Relaxed structures from a DFT study of Ta(NtBu)(NEt2)3 adsorbed on hydroxylated α-Al2O3(0001), with 15.3 bridging OH per nm²

They can include metastable forms and reference structures, such as a clean host or a free molecule. Learned potentials proposed many of the starting structures, and made any amorphous part.

A slab (Al49C16H60N4O84Ta), relaxed in r2SCAN+rVV10 with the first 35 atoms held:
214
Lattice="12.5758 0 0 -6.2879 10.891 0 0 0 31" pbc="T T F"
Al 0.001 0 5
Al 8.085 1.556 5
Al 3.594 3.112 5
Al -0.897 4.668 5
Al 7.187 6.224 5
Al 2.696 7.78 5
Al -1.796 9.335 5
O 11.002 0.59 5.137
O 1.299 1.069 5.137
O 3.871 1.453 5.137
O 6.511 2.146 5.137
O 9.383 2.625 5.137
O -0.621 3.009 5.137
O 2.019 3.702 5.137
O 4.892 4.181 5.137
O 7.464 4.565 5.137
O -2.472 5.258 5.137
O 0.401 5.737 5.137
O 2.972 6.121 5.137
O 5.612 6.814 5.137
O -4.091 7.293 5.137
O -1.519 7.677 5.137
O 1.121 8.369 5.137
O 3.994 8.848 5.137
O 6.565 9.233 5.137
O -3.37 9.925 5.137
O -0.498 10.404 5.137
O 2.074 10.789 5.137
Al 5.391 1.038 6.002
Al 0.899 2.594 6.002
Al 8.984 4.149 6.002
Al 4.492 5.705 6.002
Al 0.001 7.261 6.002
Al -4.49 8.817 6.002
Al 3.594 10.373 6.002
Al 2.696 0.519 6.281
Al 10.78 2.075 6.28
Al 6.289 3.631 6.281
Al 1.797 5.187 6.281
Al -2.694 6.743 6.281
Al 5.391 8.299 6.281
Al 0.899 9.854 6.28
O 4.275 0.066 7.281
O 6.789 0.559 7.277
O 9.599 0.933 7.278
O -0.215 1.621 7.281
O 2.298 2.115 7.278
O 5.106 2.489 7.279
O 7.868 3.177 7.28
O 10.382 3.671 7.276
O 0.615 4.045 7.278
O 3.377 4.733 7.281
O 5.89 5.227 7.278
O 8.699 5.601 7.279
O -1.114 6.29 7.279
O 1.4 6.783 7.278
O 4.209 7.157 7.279
O 6.97 7.846 7.28
O -3.092 8.339 7.279
O -0.283 8.712 7.279
O 2.479 9.401 7.279
O 4.993 9.895 7.279
O -4.774 10.269 7.28
Al 8.086 1.555 8.149
Al -0.898 4.667 8.149
Al 0.003 -0.001 8.153
Al 3.595 3.111 8.151
Al 7.187 6.223 8.152
Al 2.698 7.778 8.15
Al -1.795 9.335 8.151
Al 5.388 1.039 8.611
Al 0.896 2.594 8.611
Al 8.979 4.151 8.612
Al 4.49 5.705 8.612
Al -0.002 7.263 8.61
Al -4.493 8.818 8.612
Al 3.593 10.374 8.61
O 8.363 0.121 9.46
O 11.187 0.478 9.471
O 1.113 0.966 9.469
O 3.869 1.676 9.466
O 6.693 2.034 9.468
O 9.198 2.52 9.464
O -0.623 3.232 9.462
O 2.203 3.589 9.467
O 4.706 4.075 9.467
O 7.458 4.788 9.465
O -2.286 5.147 9.462
O 0.214 5.634 9.463
O 2.971 6.346 9.462
O 5.797 6.702 9.468
O 8.298 7.189 9.464
O -1.52 7.9 9.464
O 1.306 8.258 9.467
O 3.808 8.746 9.466
O 6.566 9.458 9.466
O -3.187 9.814 9.471
O -0.684 10.298 9.464
Al 2.696 0.518 10.39
Al 10.782 2.074 10.389
Al 6.288 3.629 10.398
Al 1.797 5.186 10.383
Al -2.694 6.742 10.383
Al 5.393 8.299 10.385
Al 0.901 9.853 10.381
Al 12.555 0.022 10.726
Al 8.065 1.576 10.716
Al 3.572 3.13 10.721
Al -0.921 4.689 10.717
Al 7.166 6.241 10.725
Al 2.675 7.802 10.722
Al -1.816 9.354 10.723
O 8.715 5.766 11.55
O 6.94 0.44 11.593
H 4.829 0.608 11.629
O 9.602 1.101 11.572
O -0.423 1.544 11.632
O 2.451 2.001 11.619
O 5.109 2.662 11.58
O 7.667 3.097 11.62
O -2.048 3.558 11.603
H 8.418 3.716 11.618
O 0.62 4.213 11.561
O 3.176 4.658 11.618
O 6.038 5.115 11.616
H 3.936 5.265 11.626
O -1.32 6.208 11.63
O 1.547 6.67 11.609
H -0.568 6.824 11.65
O 4.218 7.327 11.561
O 6.764 7.765 11.628
O -2.945 8.225 11.608
O -0.274 8.879 11.569
O 2.274 9.322 11.632
O 5.144 9.779 11.614
O -4.767 10.441 11.578
O -2.21 10.88 11.627
H 0.327 2.162 11.656
H 7.521 8.376 11.656
H 3.028 9.937 11.652
H 7.335 0.152 12.419
H 2.857 1.711 12.44
H -1.672 3.288 12.444
H 1.94 6.388 12.438
H -2.567 7.931 12.441
H 5.545 9.49 12.437
H 9.761 1.373 12.476
H 5.247 2.932 12.49
H 0.765 4.485 12.466
H 6.372 4.854 12.48
H 8.902 5.978 12.464
H 4.393 7.577 12.467
H -0.099 9.135 12.474
H -4.612 10.72 12.481
H 8.652 4.176 13.727
H 5.656 0.9 13.789
H 3.462 5.976 13.762
H 7.471 6.588 13.846
H 2.19 3.834 13.889
H 6.774 2.227 14.012
H 3.623 0.328 14.121
H 1.261 5.277 14.327
H 7.883 0.023 14.417
C 6.236 1.441 14.547
H -2.519 4.926 14.514
H 4.937 6.492 14.553
H 3.222 8.297 14.617
H 2.68 1.719 14.691
C 1.645 4.323 14.7
C 9.095 4.432 14.69
C 3.889 6.244 14.737
H -3.637 7.179 14.66
C 7.972 6.686 14.811
C 3.208 0.816 15.008
H 0.783 3.71 14.975
C 7.251 0.49 15.181
H 9.276 3.498 15.231
C 3.161 7.454 15.312
H 7.355 7.341 15.431
H 2.478 0.135 15.454
N 5.33 2.069 15.508
C 8.151 5.327 15.502
H 2.1 7.254 15.478
N 6.868 4.688 15.603
N 3.875 5.07 15.602
H 0.482 10.572 15.735
H 7.906 1.028 15.868
C 2.545 4.546 15.911
C 4.299 1.168 16.019
Ta 5.374 3.936 16.227
H 3.601 7.757 16.265
H 4.759 0.242 16.392
H 2.672 3.59 16.442
H 2.031 5.204 16.626
H -2.877 6.072 16.842
H 3.838 1.631 16.901
C 8.737 5.555 16.902
H 8.888 4.602 17.411
H 8.052 6.159 17.502
H 7.63 2.63 17.563
H 6.484 1.456 18.216
N 5.309 3.945 18.245
H 5.327 6.719 18.286
H 3.515 5.016 18.351
C 7.136 2.292 18.478
C 4.421 4.872 18.944
C 6.35 3.42 19.119
H 7.909 1.93 19.159
C 5.04 6.239 19.225
H 7.048 4.214 19.422
H 4.327 6.888 19.74
H 4.103 4.411 19.891
H 5.93 6.159 19.851
H 5.88 3.053 20.044

A slab (Al49C16H60N4O84Ta), relaxed in r2SCAN+rVV10 with the first 35 atoms held:
214
Lattice="12.5758 0 0 -6.2879 10.891 0 0 0 31" pbc="T T F"
Al 0.001 0 5
Al 8.085 1.556 5
Al 3.594 3.112 5
Al -0.897 4.668 5
Al 7.187 6.224 5
Al 2.696 7.78 5
Al -1.796 9.335 5
O 11.002 0.59 5.137
O 1.299 1.069 5.137
O 3.871 1.453 5.137
O 6.511 2.146 5.137
O 9.383 2.625 5.137
O -0.621 3.009 5.137
O 2.019 3.702 5.137
O 4.892 4.181 5.137
O 7.464 4.565 5.137
O -2.472 5.258 5.137
O 0.401 5.737 5.137
O 2.972 6.121 5.137
O 5.612 6.814 5.137
O -4.091 7.293 5.137
O -1.519 7.677 5.137
O 1.121 8.369 5.137
O 3.994 8.848 5.137
O 6.565 9.233 5.137
O -3.37 9.925 5.137
O -0.498 10.404 5.137
O 2.074 10.789 5.137
Al 5.391 1.038 6.002
Al 0.899 2.594 6.002
Al 8.984 4.149 6.002
Al 4.492 5.705 6.002
Al 0.001 7.261 6.002
Al -4.49 8.817 6.002
Al 3.594 10.373 6.002
Al 2.695 0.518 6.281
Al 10.78 2.074 6.281
Al 6.289 3.63 6.28
Al 1.797 5.187 6.281
Al -2.693 6.742 6.281
Al 5.389 8.3 6.281
Al 0.9 9.854 6.281
O 4.277 0.064 7.28
O 6.789 0.56 7.278
O 9.598 0.935 7.277
O -0.215 1.621 7.281
O 2.298 2.114 7.277
O 5.106 2.489 7.281
O 7.866 3.178 7.284
O 10.38 3.67 7.279
O 0.615 4.044 7.279
O 3.377 4.731 7.28
O 5.89 5.226 7.28
O 8.697 5.598 7.279
O -1.113 6.287 7.281
O 1.402 6.779 7.279
O 4.207 7.154 7.281
O 6.969 7.845 7.278
O -3.091 8.338 7.276
O -0.281 8.71 7.278
O 2.479 9.402 7.279
O 4.993 9.895 7.278
O -4.773 10.268 7.277
Al 3.592 3.109 8.147
Al 7.185 6.226 8.144
Al -1.793 9.331 8.15
Al 8.087 1.554 8.151
Al -0.897 4.664 8.152
Al 2.696 7.78 8.158
Al -6.286 10.889 8.156
Al 5.386 1.032 8.61
Al 0.893 2.588 8.611
Al 8.978 4.153 8.612
Al 4.489 5.707 8.608
Al 0.004 7.258 8.613
Al -4.49 8.82 8.609
Al 3.595 10.374 8.613
O 8.363 0.126 9.46
O 11.186 0.483 9.464
O 1.114 0.961 9.466
O 3.867 1.665 9.466
O 6.688 2.033 9.471
O 9.189 2.525 9.47
O -0.624 3.234 9.464
O 2.201 3.583 9.466
O 4.698 4.076 9.472
O 7.451 4.791 9.471
O -2.289 5.146 9.469
O 0.217 5.63 9.472
O 2.978 6.326 9.475
O 5.792 6.706 9.472
O 8.305 7.182 9.45
O -1.52 7.895 9.46
O 1.319 8.243 9.463
O 3.807 8.741 9.461
O 6.57 9.463 9.458
O -3.181 9.811 9.465
O -0.677 10.294 9.462
Al 2.691 0.493 10.403
Al 10.775 2.074 10.385
Al 6.278 3.63 10.373
Al 1.8 5.177 10.391
Al -2.69 6.74 10.391
Al 5.393 8.329 10.39
Al 0.918 9.842 10.372
Al -0.011 0.026 10.736
Al 8.054 1.582 10.726
Al 3.555 3.087 10.711
Al -0.92 4.689 10.723
Al 7.179 6.263 10.702
Al 2.707 7.779 10.74
Al -1.803 9.347 10.719
O -0.251 8.857 11.532
O 6.941 0.435 11.61
H 4.844 0.586 11.633
O 9.594 1.119 11.575
O -0.424 1.56 11.615
O 2.431 1.974 11.59
H 0.327 2.179 11.613
O 5.111 2.669 11.565
O 7.639 3.121 11.624
O -2.05 3.563 11.611
H 8.397 3.73 11.647
O 0.62 4.21 11.575
O 5.99 5.172 11.626
O 8.697 5.762 11.564
O -1.322 6.209 11.632
O 1.583 6.648 11.627
H -0.581 6.838 11.646
O 4.249 7.446 11.638
O 6.789 7.784 11.594
O -2.959 8.231 11.575
H 7.533 8.41 11.61
O 2.279 9.315 11.613
O 5.121 9.81 11.575
O -4.768 10.443 11.593
O -2.199 10.865 11.635
O 3.157 4.591 11.655
H 3.987 5.081 11.661
H 3.049 9.909 11.651
H 4.682 6.624 11.885
H 7.351 0.123 12.421
H -1.658 3.275 12.439
H -0.041 9.051 12.444
H 5.36 9.437 12.426
H 9.764 1.365 12.483
H 2.72 1.703 12.463
H 5.245 2.93 12.475
H 0.779 4.49 12.476
H 6.391 4.883 12.451
H 8.868 6.01 12.472
H 1.988 6.388 12.458
H -2.719 8.027 12.481
H -4.625 10.692 12.516
H 6.767 1.937 13.738
H 0.73 2.188 13.741
H 12.171 0.175 13.797
H -1.328 8.034 13.834
H 7.114 8.846 13.84
H 4.491 1.009 13.969
H -1.277 9.778 13.959
H -2.516 6.297 14.183
H 8.392 6.921 14.304
H 2.304 2.387 14.492
C 1.314 1.942 14.637
H 4.541 2.659 14.556
H 5.542 8.751 14.639
C -1.316 8.86 14.56
N 1.452 0.48 14.713
C 6.416 1.61 14.719
C 6.533 9.209 14.69
C -6.15 10.723 14.689
C 4.893 1.638 14.78
H 0.845 8.788 14.755
H 6.794 0.602 14.908
C -3.328 6.544 14.874
N -2.553 8.875 15.334
H 8.949 5.615 15.365
C -0.042 8.734 15.395
H 6.852 2.275 15.467
H 12.115 0.138 15.559
H 7.006 8.849 15.611
H 0.675 3.688 15.745
C 0.668 2.6 15.857
C -2.898 7.581 15.912
H -0.003 7.781 15.925
Ta -3.32 10.653 15.887
H -0.37 2.289 15.986
N 4.32 1.189 16.05
H 0.01 9.537 16.134
H 5.005 3.926 16.38
H -2.058 7.177 16.497
H -3.712 7.739 16.62
H 1.213 2.344 16.769
H 3.384 3.58 16.994
C 4.763 1.927 17.229
C 4.449 3.418 17.17
H 5.842 1.787 17.38
N -3.964 10.418 17.526
H 6.051 9.655 17.802
H -0.112 0.504 18.102
H 4.263 1.48 18.087
H 4.716 3.894 18.115
C 6.393 10.408 18.515
H 7.816 8.091 18.675
C -4.676 10.258 18.761
H 1.905 1.437 19.332
C -4.387 8.869 19.344
H 5.832 10.286 19.445
H -3.312 8.728 19.468
C 2.078 0.443 19.749
H 3.145 0.334 19.952
H -4.872 8.747 20.316
H 1.536 0.364 20.695

A slab (Al49C16H60N4O84Ta), relaxed in r2SCAN+rVV10 with the first 35 atoms held:
214
Lattice="12.5758 0 0 -6.2879 10.891 0 0 0 31" pbc="T T F"
Al 0.001 0 5
Al 8.085 1.556 5
Al 3.594 3.112 5
Al -0.897 4.668 5
Al 7.187 6.224 5
Al 2.696 7.78 5
Al -1.796 9.335 5
O 11.002 0.59 5.137
O 1.299 1.069 5.137
O 3.871 1.453 5.137
O 6.511 2.146 5.137
O 9.383 2.625 5.137
O -0.621 3.009 5.137
O 2.019 3.702 5.137
O 4.892 4.181 5.137
O 7.464 4.565 5.137
O -2.472 5.258 5.137
O 0.401 5.737 5.137
O 2.972 6.121 5.137
O 5.612 6.814 5.137
O -4.091 7.293 5.137
O -1.519 7.677 5.137
O 1.121 8.369 5.137
O 3.994 8.848 5.137
O 6.565 9.233 5.137
O -3.37 9.925 5.137
O -0.498 10.404 5.137
O 2.074 10.789 5.137
Al 5.391 1.038 6.002
Al 0.899 2.594 6.002
Al 8.984 4.149 6.002
Al 4.492 5.705 6.002
Al 0.001 7.261 6.002
Al -4.49 8.817 6.002
Al 3.594 10.373 6.002
Al 2.696 0.519 6.28
Al 10.78 2.075 6.281
Al 6.289 3.631 6.281
Al 1.797 5.187 6.281
Al -2.694 6.742 6.281
Al 5.391 8.299 6.281
Al 0.899 9.854 6.281
O 4.277 0.066 7.28
O 6.789 0.559 7.278
O 9.597 0.933 7.279
O -0.216 1.621 7.281
O 2.297 2.116 7.278
O 5.107 2.489 7.278
O 7.868 3.177 7.281
O 10.382 3.67 7.278
O 0.614 4.045 7.279
O 3.376 4.733 7.279
O 5.891 5.227 7.278
O 8.699 5.6 7.279
O -1.115 6.289 7.281
O 1.399 6.783 7.279
O 4.208 7.156 7.279
O 6.97 7.845 7.28
O -3.092 8.338 7.278
O -0.283 8.712 7.279
O 2.478 9.401 7.281
O 4.992 9.894 7.278
O -4.774 10.269 7.277
Al 3.595 3.111 8.149
Al -6.286 10.889 8.15
Al 8.086 1.554 8.151
Al -0.898 4.667 8.151
Al 7.188 6.222 8.152
Al 2.696 7.779 8.15
Al -1.795 9.334 8.15
Al 5.388 1.037 8.612
Al 0.894 2.595 8.611
Al 8.98 4.15 8.611
Al 4.489 5.708 8.61
Al -0.002 7.262 8.612
Al -4.492 8.817 8.611
Al 3.59 10.374 8.612
O 8.36 0.12 9.467
O 11.185 0.479 9.468
O 1.113 0.965 9.466
O 3.867 1.678 9.46
O 6.694 2.034 9.468
O 9.197 2.52 9.467
O -0.623 3.232 9.466
O 2.201 3.591 9.469
O 4.703 4.079 9.463
O 7.461 4.788 9.465
O -2.289 5.145 9.467
O 0.213 5.631 9.465
O 2.969 6.344 9.463
O 5.797 6.701 9.469
O 8.297 7.185 9.464
O -1.52 7.901 9.464
O 1.302 8.258 9.473
O 3.807 8.742 9.463
O 6.566 9.456 9.46
O -3.185 9.816 9.463
O -0.682 10.298 9.468
Al 2.697 0.518 10.385
Al 10.781 2.073 10.39
Al 6.286 3.63 10.382
Al 1.795 5.186 10.386
Al -2.694 6.742 10.386
Al 5.393 8.298 10.383
Al 0.898 9.852 10.399
Al 12.557 0.022 10.72
Al 8.063 1.573 10.72
Al 3.567 3.133 10.717
Al -0.921 4.688 10.723
Al 7.165 6.244 10.725
Al 2.674 7.798 10.719
Al -1.816 9.353 10.72
O 6.939 0.446 11.611
H 4.831 0.604 11.635
O 9.603 1.103 11.575
O -0.423 1.54 11.631
O 2.448 2 11.612
O 5.11 2.66 11.558
O 7.666 3.101 11.625
O -2.046 3.556 11.614
H 8.418 3.72 11.631
O 0.62 4.212 11.57
O 3.17 4.653 11.633
O 6.039 5.111 11.613
H 3.923 5.269 11.65
O 8.707 5.765 11.569
O -1.323 6.21 11.623
O 1.548 6.666 11.607
O 4.216 7.319 11.564
O 6.763 7.766 11.632
O -2.961 8.228 11.587
H 7.518 8.379 11.649
O -0.283 8.886 11.59
O 2.279 9.322 11.624
O 5.143 9.778 11.594
H 3.027 9.943 11.633
O -4.767 10.438 11.569
O -2.213 10.883 11.616
H 0.33 2.155 11.655
H -0.575 6.831 11.653
H 2.844 1.712 12.438
H -1.653 3.272 12.444
H 6.436 4.823 12.44
H 1.941 6.377 12.433
H 5.527 9.498 12.428
H 7.299 0.177 12.461
H 9.744 1.399 12.475
H 5.25 2.946 12.46
H 0.783 4.476 12.476
H 8.897 6.008 12.475
H 4.395 7.564 12.472
H -2.633 7.968 12.45
H -0.146 9.158 12.5
H -4.607 10.69 12.478
H 6.611 2.243 13.73
H -2.723 9.937 13.735
H 2.434 8.07 13.783
H -1.52 7.556 13.936
H 3.748 10.215 13.865
H 5.471 0.951 14.043
H 8.64 2.79 14.008
H 4.645 8.76 14.304
H 4.397 3.183 14.369
C 6.032 1.755 14.525
H 0.982 7.57 14.624
H -4.128 9.276 14.602
H 9.614 1.455 14.656
H 2.682 5.762 14.703
H -3.039 7.014 14.699
C -3.145 9.744 14.723
C 4.289 9.726 14.675
C 2.033 7.824 14.775
C 9.073 2.368 14.918
C -2.062 7.475 14.881
H 5.169 10.323 14.924
C 5.048 2.751 15.138
H -3.277 10.704 15.23
H 9.795 3.088 15.314
C 2.773 6.628 15.365
N 6.95 1.151 15.491
H -1.483 6.805 15.522
H 3.84 6.824 15.489
H 5.554 3.583 15.633
C -2.216 8.846 15.553
N 2.067 9.016 15.617
N -0.921 9.459 15.646
H 4.408 2.259 15.873
C 3.405 9.535 15.901
C 7.995 2.06 15.957
Ta 0.597 10.187 16.24
H 7.546 3.002 16.302
H 2.363 6.359 16.341
H 3.293 10.502 16.416
H 3.922 8.886 16.623
H 8.464 1.624 16.849
H -3.773 8.14 16.904
C -2.808 8.651 16.955
H -2.955 9.616 17.443
H 4.663 0.655 17.564
H -2.128 8.055 17.569
H 5.821 1.823 18.206
H 0.651 7.445 18.34
N 0.683 10.215 18.256
H 2.474 9.14 18.37
C 5.161 0.997 18.476
C 1.571 9.296 18.966
C -0.352 10.758 19.127
H 4.391 1.373 19.153
C 0.948 7.935 19.27
H -1.059 9.974 19.438
H 1.662 7.29 19.787
H 0.065 8.029 19.903
H 1.896 9.77 19.904
H 6.41 0.237 20.048

A slab (Al49C16H60N4O84Ta), relaxed in r2SCAN+rVV10 with the first 35 atoms held:
214
Lattice="12.5758 0 0 -6.2879 10.891 0 0 0 31" pbc="T T F"
Al 0.001 0 5
Al 8.085 1.556 5
Al 3.594 3.112 5
Al -0.897 4.668 5
Al 7.187 6.224 5
Al 2.696 7.78 5
Al -1.796 9.335 5
O 11.002 0.59 5.137
O 1.299 1.069 5.137
O 3.871 1.453 5.137
O 6.511 2.146 5.137
O 9.383 2.625 5.137
O -0.621 3.009 5.137
O 2.019 3.702 5.137
O 4.892 4.181 5.137
O 7.464 4.565 5.137
O -2.472 5.258 5.137
O 0.401 5.737 5.137
O 2.972 6.121 5.137
O 5.612 6.814 5.137
O -4.091 7.293 5.137
O -1.519 7.677 5.137
O 1.121 8.369 5.137
O 3.994 8.848 5.137
O 6.565 9.233 5.137
O -3.37 9.925 5.137
O -0.498 10.404 5.137
O 2.074 10.789 5.137
Al 5.391 1.038 6.002
Al 0.899 2.594 6.002
Al 8.984 4.149 6.002
Al 4.492 5.705 6.002
Al 0.001 7.261 6.002
Al -4.49 8.817 6.002
Al 3.594 10.373 6.002
Al 2.696 0.52 6.282
Al 10.78 2.075 6.281
Al 6.289 3.631 6.281
Al 1.797 5.187 6.281
Al -2.694 6.742 6.281
Al 5.391 8.299 6.281
Al 0.899 9.854 6.28
O 4.275 0.065 7.281
O 6.788 0.558 7.277
O 9.597 0.933 7.279
O -0.215 1.621 7.282
O 2.297 2.115 7.278
O 5.105 2.488 7.279
O 7.869 3.177 7.28
O 10.382 3.67 7.278
O 0.615 4.045 7.278
O 3.377 4.733 7.28
O 5.891 5.228 7.278
O 8.699 5.601 7.279
O -1.114 6.288 7.279
O 1.399 6.783 7.279
O 4.208 7.156 7.28
O 6.97 7.846 7.282
O -3.093 8.34 7.279
O -0.282 8.713 7.277
O 2.479 9.4 7.281
O 4.993 9.894 7.279
O -4.775 10.268 7.281
Al 8.084 1.553 8.15
Al -0.896 4.665 8.149
Al -1.795 9.334 8.149
Al 0.003 0 8.152
Al 3.593 3.111 8.152
Al 7.187 6.224 8.152
Al 2.697 7.778 8.152
Al 5.383 1.04 8.613
Al 0.897 2.592 8.613
Al 8.979 4.149 8.61
Al 4.489 5.705 8.612
Al -0.001 7.262 8.609
Al -4.492 8.821 8.614
Al 3.592 10.373 8.611
O 8.362 0.119 9.464
O 11.186 0.479 9.465
O 1.114 0.965 9.473
O 3.862 1.674 9.464
O 6.698 2.032 9.463
O 9.197 2.521 9.466
O -0.623 3.233 9.462
O 2.201 3.592 9.466
O 4.705 4.075 9.462
O 7.462 4.788 9.465
O -2.289 5.144 9.466
O 0.213 5.633 9.465
O 2.97 6.345 9.465
O 5.795 6.701 9.472
O 8.296 7.187 9.464
O -1.52 7.899 9.454
O 1.306 8.257 9.469
O 3.807 8.743 9.467
O 6.566 9.456 9.47
O -3.189 9.816 9.476
O -0.683 10.3 9.464
Al 2.696 0.522 10.416
Al 10.779 2.072 10.383
Al 6.289 3.628 10.384
Al 1.797 5.184 10.385
Al -2.694 6.74 10.376
Al 5.39 8.297 10.391
Al 0.9 9.852 10.385
Al 12.555 0.02 10.722
Al 8.062 1.577 10.72
Al 3.573 3.127 10.722
Al -0.923 4.687 10.719
Al 7.164 6.242 10.725
Al 2.673 7.798 10.723
Al -1.816 9.355 10.714
O 5.123 2.643 11.539
O 6.941 0.442 11.612
H 4.819 0.612 11.639
O 9.602 1.101 11.571
O -0.424 1.545 11.622
O 2.455 2.009 11.623
H 0.328 2.163 11.628
O 7.662 3.096 11.631
O -2.044 3.554 11.613
O 0.617 4.214 11.569
O 3.177 4.658 11.618
O 6.038 5.109 11.611
H 3.929 5.276 11.631
O 8.707 5.767 11.568
O -1.32 6.209 11.628
O 1.549 6.666 11.615
H -0.565 6.822 11.644
O 4.214 7.324 11.575
O 6.766 7.766 11.632
O -2.936 8.213 11.592
H 7.514 8.387 11.642
O -0.277 8.873 11.559
O 2.274 9.321 11.632
O 5.133 9.782 11.599
H 3.031 9.933 11.647
O -4.775 10.45 11.597
O -2.209 10.87 11.636
H 8.414 3.711 11.655
H 7.356 0.152 12.427
H -1.635 3.265 12.432
H 6.424 4.81 12.438
H 1.95 6.377 12.439
H -2.526 7.904 12.403
H 5.501 9.525 12.448
H 9.765 1.379 12.472
H 2.791 1.833 12.513
H 5.291 2.841 12.459
H 0.751 4.493 12.474
H 8.873 6.028 12.474
H 4.381 7.59 12.479
H -0.12 9.117 12.471
H -4.638 10.771 12.491
H -4.136 8.988 13.63
H 0.749 1.908 13.82
H 2.137 4.003 13.839
H 4.372 4.018 13.77
H -2.587 9.685 13.944
H 5.371 0.223 14.049
H 1.062 9.518 13.964
H 6.376 8.817 14.211
H 6.009 10.556 14.297
H 5.349 2.701 14.444
C -3.453 9.237 14.448
H -2.476 7.292 14.485
C 4.49 3.355 14.639
H 6.824 0.896 14.74
C 0.802 2.545 14.703
N 3.282 2.527 14.749
H -0.068 3.209 14.695
C 2.081 3.36 14.73
C 6.062 0.119 14.902
H -0.308 8.836 14.876
C 0.437 9.636 14.856
C 6.148 9.646 14.888
C -3.032 7.952 15.16
N -4.043 10.243 15.327
H 5.205 9.416 15.389
H -3.896 7.391 15.523
H 0.714 1.916 15.595
H 2.055 4.027 15.606
H 5.747 4.758 15.705
H 1.099 9.493 15.711
Ta 3.417 0.863 15.928
C 4.815 4.208 15.865
C -5.317 9.847 15.917
H -2.39 8.177 16.015
N 5.328 0.392 16.139
H 4.031 4.939 16.068
H 7.374 8.926 16.508
H 8.077 0.984 16.62
H -5.612 10.626 16.621
H 4.932 3.582 16.753
H 7.016 2.297 17.146
C 6.127 0.333 17.361
C 7.327 1.272 17.36
H 0.182 10.197 17.544
N 2.845 1.289 17.553
H 0.87 3.089 17.861
H 5.459 0.589 18.183
H 0.239 1.474 18.22
H 7.812 1.258 18.338
C 0.88 2.276 18.59
H 3.184 3.741 18.604
C 2.312 1.767 18.796
C 3.188 2.913 19.315
H 4.219 2.575 19.441
H -4.588 10.681 19.437
H 0.461 2.646 19.529
C 2.308 0.616 19.81
H 3.324 0.247 19.964
H 2.822 3.279 20.278
H 1.906 0.943 20.772

The free adsorbate (C16H39N4Ta), relaxed in r2SCAN+rVV10:
60
C16H39N4Ta
Ta -0.098 -0.063 0.096
C 2.496 1.913 -2.211
C 2.714 1.095 -0.932
C 3.692 -0.051 -1.223
C 3.289 1.997 0.167
N 1.459 0.558 -0.494
H 1.813 2.742 -2.019
H 2.06 1.284 -2.989
H 3.441 2.321 -2.578
H 3.279 -0.714 -1.986
H 3.873 -0.639 -0.322
H 4.649 0.337 -1.58
H 3.441 1.425 1.084
H 2.595 2.811 0.384
H 4.246 2.427 -0.14
C -2.254 3.587 -0.357
C -1.378 2.538 -1.035
N -1.531 1.196 -0.486
C -2.883 0.653 -0.543
C -3.454 0.537 -1.952
H -2.081 3.596 0.721
H -3.317 3.408 -0.529
H -2.021 4.578 -0.751
H -0.329 2.813 -0.92
H -1.584 2.541 -2.115
H -3.565 1.243 0.087
H -2.87 -0.349 -0.093
H -3.597 1.517 -2.408
H -4.424 0.037 -1.931
H -2.778 -0.04 -2.586
C -2.466 -3.206 -0.972
C -1.321 -2.761 -0.066
N -0.356 -1.873 -0.708
C 0.475 -2.509 -1.724
C 1.564 -3.407 -1.145
H -3.181 -3.813 -0.412
H -2.106 -3.809 -1.806
H -2.991 -2.343 -1.385
H -0.817 -3.646 0.35
H -1.74 -2.241 0.806
H -0.15 -3.087 -2.417
H 0.94 -1.718 -2.315
H 1.146 -4.226 -0.557
H 2.165 -3.847 -1.944
H 2.222 -2.824 -0.498
C 2.129 -1.235 2.48
C 1.057 -0.297 3.007
N -0.08 -0.191 2.099
C -1.341 0.065 2.785
C -1.423 1.442 3.437
H 2.971 -1.288 3.173
H 2.501 -0.884 1.515
H 1.726 -2.241 2.341
H 1.5 0.689 3.209
H 0.694 -0.675 3.974
H -2.167 -0.03 2.069
H -1.507 -0.714 3.545
H -2.398 1.592 3.906
H -0.658 1.559 4.206
H -1.273 2.219 2.685
